Relaxed structures: P63/mmc MnSb(10-10) on P63/mmc SrIn2P2(10-10)

3 cells of MnSb(10-10) on 1 of SrIn2P2(10-10), with [1-210] along [1-210]; the film is strained by +3.4% and −0.4% in the plane and −1.7% along its normal. The learned potential PET-MAD placed the film on the substrate, for up to three pairs of terminations. DFT then relaxed up to 6 Å on each side of the interface, with the rest of the substrate held and the rest of the film rigid, and the same atoms of each slab alone.

The interface (28 In, 24 Mn, 28 P, 24 Sb and 14 Sr atoms), relaxed in r2SCAN+rVV10:
118
Lattice="4.1076 0 0 0 17.8801 0 0 0 53.76" pbc="T T F"
In 4.106 12.035 7.181
In 0.003 14.798 7.164
P 2.053 10.722 7.832
P 2.055 16.114 7.816
Sr 4.106 0.213 9.06
Sr 4.107 8.73 9.061
P 2.052 1.941 10.197
P 2.054 7.002 10.193
In 2.054 14.823 10.245
In 2.051 12.015 10.253
In 4.105 3.091 11.313
In 0 5.859 11.31
P 4.105 10.882 11.383
P 0 15.947 11.381
Sr 2.053 0.072 12.578
Sr 2.051 8.865 12.575
P 0 1.946 13.768
P 0 6.994 13.768
In 0 12.021 13.768
In 0 14.8 13.768
In 2.054 3.081 14.954
In 2.054 5.859 14.954
P 2.054 10.886 14.954
P 2.054 15.934 14.954
Sr 0 0 16.139
Sr 0 8.94 16.139
P 2.054 1.946 17.325
P 2.054 6.994 17.325
In 2.054 12.021 17.325
In 2.054 14.8 17.325
In 0 3.081 18.511
In 0 5.859 18.511
P 0 10.886 18.511
P 0 15.934 18.511
Sr 2.054 0 19.697
Sr 2.054 8.94 19.697
P 0 1.946 20.882
P 0 6.994 20.882
In 0 12.021 20.882
In 0 14.8 20.882
In 2.054 3.081 22.068
In 2.054 5.859 22.068
P 2.054 10.886 22.068
P 2.054 15.934 22.068
Sr 0 0 23.254
Sr 0 8.94 23.254
P 2.054 1.946 24.44
P 2.054 6.994 24.44
In 2.054 12.021 24.44
In 2.054 14.8 24.44
In 0 3.081 25.625
In 0 5.859 25.625
P 0 10.886 25.625
P 0 15.934 25.625
Sr 2.054 9.02 26.872
Sr 2.054 17.767 26.902
P 0 7.037 27.941
P 0 1.848 28.004
In 0 11.976 28.086
In 0 14.803 28.083
In 2.054 3.147 28.822
In 2.054 5.94 29.033
P 2.054 10.919 29.236
P 2.054 15.889 29.241
Sr 0 9.306 30.69
Sr 0 17.104 31.019
In 0 3.429 31.261
P 2.054 7.034 31.317
P 2.054 1.727 31.546
In 0 6.032 32.49
Sb 2.053 15.137 33.574
Sb 2.052 9.143 33.825
Sb 2.053 2.827 33.901
Mn 4.106 13.648 34.849
Mn 4.106 4.54 34.864
Mn 4.106 7.567 34.944
Mn 4.106 16.408 34.932
Mn 4.106 10.508 35.004
Mn 4.107 1.499 35.138
Sb 2.053 6.036 36.033
Sb 2.052 12.057 35.95
Sb 2.053 17.855 36.041
Sb 4.106 3.148 37.305
Sb 4.106 9.021 37.312
Sb 4.106 14.997 37.321
Mn 2.053 1.572 38.387
Mn 2.053 4.585 38.446
Mn 2.053 7.524 38.415
Mn 2.053 10.544 38.397
Mn 2.053 13.488 38.409
Mn 2.053 16.479 38.445
Sb 4.106 0.086 39.605
Sb 4.106 6.046 39.605
Sb 4.106 12.006 39.605
Sb 2.053 3.066 40.776
Sb 2.053 9.026 40.776
Sb 2.053 14.986 40.776
Mn 4.106 1.576 41.947
Mn 4.106 4.556 41.947
Mn 4.106 7.536 41.947
Mn 4.106 10.516 41.947
Mn 4.106 13.496 41.947
Mn 4.106 16.476 41.947
Sb 2.053 0.086 43.118
Sb 2.053 6.046 43.118
Sb 2.053 12.006 43.118
Sb 4.106 3.066 44.289
Sb 4.106 9.026 44.289
Sb 4.106 14.986 44.289
Mn 2.053 1.576 45.46
Mn 2.053 4.556 45.46
Mn 2.053 7.536 45.46
Mn 2.053 10.516 45.46
Mn 2.053 13.496 45.46
Mn 2.053 16.476 45.46
Sb 4.106 0.086 46.631
Sb 4.106 6.046 46.631
Sb 4.106 12.006 46.631

The strained slab of P63/mmc MnSb(10-10) alone (24 Mn and 24 Sb atoms), relaxed in r2SCAN+rVV10:
48
Lattice="4.1076 0 0 0 17.8801 0 0 0 25.92" pbc="T T F"
Sb 2.052 3.02 6.515
Sb 2.052 8.98 6.515
Sb 2.052 14.94 6.515
Mn 4.106 1.605 7.727
Mn 4.106 4.434 7.726
Mn 4.106 7.565 7.727
Mn 4.106 10.394 7.726
Mn 4.106 13.525 7.727
Mn 4.106 16.354 7.726
Sb 2.052 0.04 8.741
Sb 2.052 6 8.741
Sb 2.052 11.96 8.741
Sb 4.106 3.02 10.111
Sb 4.106 8.98 10.111
Sb 4.106 14.94 10.111
Mn 2.052 1.509 11.182
Mn 2.052 4.531 11.182
Mn 2.052 7.469 11.182
Mn 2.052 10.491 11.182
Mn 2.052 13.429 11.182
Mn 2.052 16.451 11.182
Sb 4.106 0.04 12.374
Sb 4.106 6 12.374
Sb 4.106 11.96 12.374
Sb 2.052 3.02 13.546
Sb 2.052 8.98 13.546
Sb 2.052 14.94 13.546
Mn 4.106 1.53 14.716
Mn 4.106 4.51 14.716
Mn 4.106 7.49 14.716
Mn 4.106 10.47 14.716
Mn 4.106 13.45 14.716
Mn 4.106 16.43 14.716
Sb 2.052 0.04 15.888
Sb 2.052 6 15.888
Sb 2.052 11.96 15.888
Sb 4.106 3.02 17.059
Sb 4.106 8.98 17.059
Sb 4.106 14.94 17.059
Mn 2.052 1.53 18.23
Mn 2.052 4.51 18.23
Mn 2.052 7.49 18.23
Mn 2.052 10.47 18.23
Mn 2.052 13.45 18.23
Mn 2.052 16.43 18.23
Sb 4.106 0.04 19.401
Sb 4.106 6 19.401
Sb 4.106 11.96 19.401
